Relaxed structures from a DFT study of interstitial O in amorphous In-Ga-Zn oxide (In:Ga:Zn = 2:3:1)

They can include metastable forms and reference structures, such as a clean host or a free molecule. Learned potentials proposed many of the starting structures, and made any amorphous part.

A periodic cell (Ga36In24O103Zn12, charge -2), relaxed in HSE06:
175
Lattice="12.9819 0 0 0 12.9819 0 0 0 12.9819" pbc="T T T"
O 0.37 9.607 0.085
Ga 8.624 4.708 0.246
Ga 2.861 3.231 0.53
O 2.481 12.229 0.642
O 3.621 9.056 0.727
O 12.614 12.448 0.65
O 7.084 3.793 0.759
O 7.061 10.868 0.832
Ga 8.898 10.684 0.9
Ga 0.356 6.137 1.035
O 6.584 7.94 1.044
O 12.875 2.51 1.079
O 1.781 4.673 1.134
In 1.154 0.777 1.169
O 11.768 7.297 1.206
In 11.473 9.329 1.208
O 4.316 4.174 1.347
O 10.04 4.3 1.331
Ga 3.259 5.794 1.311
In 6.838 12.899 1.282
O 9.317 8.909 1.425
Zn 1.73 9.11 1.417
In 3.95 11.063 1.474
O 1.669 7.226 1.841
Ga 4.972 8.302 1.799
O 10.355 1.159 1.906
O 2.849 1.916 1.944
Ga 5.891 3.913 2.187
Ga 7.987 7.944 2.255
O 4.983 12.669 2.255
Ga 9.888 2.845 2.442
O 12.543 5.251 2.525
O 4.281 6.779 2.489
Ga 12.84 3.454 2.608
O 8.493 6.211 2.632
In 10.621 6.214 2.557
O 9.749 11.221 2.552
Ga 4.235 1.219 2.915
O 5.03 9.78 2.887
O 12.588 9.973 2.937
O 7.987 0.372 3.013
O 2.458 10.35 3.016
O 5.755 2.272 3.097
O 0.939 0.038 3.179
Ga 9.815 12.927 3.151
O 8.348 3.151 3.449
Ga 0.902 11.216 3.474
O 6.173 5.039 3.579
O 11.28 3.101 3.675
Zn 1.617 7.15 3.765
O 7.883 8.885 3.84
O 10.737 7.982 3.928
O 0.993 2.938 3.984
Zn 9.487 9.917 3.991
Ga 7.211 1.637 4.113
Ga 8 4.927 4.079
O 2.447 5.494 4.314
Ga 1.595 1.251 4.4
Ga 3.968 9.803 4.387
In 4.463 6.184 4.475
O 3.435 1.095 4.595
O 9.884 5.385 4.593
Ga 12.111 9.088 4.55
O 10.596 0.129 4.824
O 3.298 8.114 4.761
O 6.09 0.224 4.938
O 0.486 8.014 5.084
Ga 11.134 4.171 5.175
Ga 1.349 4.349 5.16
O 0.591 11.02 5.305
O 6.069 7.321 5.36
O 10.868 10.219 5.413
Zn 9.957 7.148 5.502
Ga 7.15 8.826 5.543
O 5.633 10.093 5.533
O 12.674 5.008 5.713
Ga 6.64 11.709 5.811
Zn 11.978 12.031 5.76
O 7.892 1.917 5.858
O 7.488 4.705 5.941
O 8.133 10.672 5.907
O 0.919 0.553 5.957
O 3.127 10.62 5.989
In 4.71 0.946 6.347
In 9.811 1.324 6.326
O 4.644 5.293 6.384
In 2.076 8.506 6.394
Ga 1.861 11.963 6.486
O 10.538 3.221 6.622
O 2.071 3.451 6.563
Ga 6.371 6.013 6.586
O 8.45 7.835 6.561
Ga 7.24 3.188 7.065
O 10.893 7.149 7.247
In 9.773 10.807 7.217
O 1.8 6.422 7.344
O 3.06 0.34 7.433
O 5.519 2.492 7.448
O 5.756 12.207 7.393
In 4.676 10.247 7.525
In 12.695 6.263 7.558
In 1.393 1.85 7.696
In 3.195 4.867 7.744
O 9.59 12.844 7.673
O 11.754 11.401 7.8
O 12.311 1.532 7.895
O 3.663 8.448 7.968
O 0.758 8.844 7.961
Ga 9.363 7.626 8.196
Ga 11.436 3.114 8.285
O 6.547 6.31 8.325
O 6.34 9.238 8.304
O 1.424 11.61 8.255
O 8.022 3.572 8.615
Ga 0.096 10.4 8.629
O 12.359 4.576 8.739
O 9.429 9.428 8.784
O 2.94 3.325 9.071
In 11.186 0.132 9.195
In 2.156 7.588 9.194
Zn 4.737 2.546 9.282
In 5.347 7.662 9.327
O 4.014 11.219 9.262
Ga 2.663 12.679 9.316
O 10.34 2.151 9.374
Zn 5.609 12.492 9.36
O 3.721 6.137 9.626
Zn 7.553 9.909 9.566
O 1.606 1.206 9.664
O 9.082 6.558 9.669
O 0.259 6.822 9.694
In 7.422 5.117 9.803
O 4.357 0.779 10.138
O 9.66 11.847 10.237
O 12.512 10.123 10.378
O 6.9 11.615 10.447
O 5.662 3.83 10.505
Ga 12.825 5.247 10.649
Ga 2.06 2.728 10.73
O 7.863 1.419 10.847
Ga 9.342 2.577 10.786
O 2.252 8.857 10.89
O 4.942 9.027 10.946
In 10.18 9.93 10.884
Ga 3.565 10.39 10.886
O 6.147 6.414 10.994
O 2.245 11.783 10.985
O 0.468 3.585 11.112
Ga 8.27 12.641 11.116
O 12.031 12.928 11.067
Ga 4.426 5.215 11.184
Ga 10.082 6.496 11.278
O 10.973 8.086 11.336
O 11.134 5.012 11.373
In 0.099 8.25 11.418
O 7.993 9.263 11.381
O 8.356 3.991 11.46
O 3.333 3.787 11.734
In 0.38 11.529 11.904
In 6.556 2.673 11.98
Zn 6.346 10.346 12.021
Zn 3.64 8.028 12.055
In 3.778 0.251 12.201
O 10.417 2.159 12.22
O 0.521 6.354 12.191
Zn 7.252 7.565 12.166
O 4.6 11.266 12.285
O 2.239 1.704 12.4
Zn 12.028 3.166 12.375
O 3.9 6.303 12.625
O 8.796 6.417 12.615
In 10.839 0.231 12.894
O 5.661 1.106 12.942
O 10.511 10.679 12.858
O 8.71 12.657 12.948
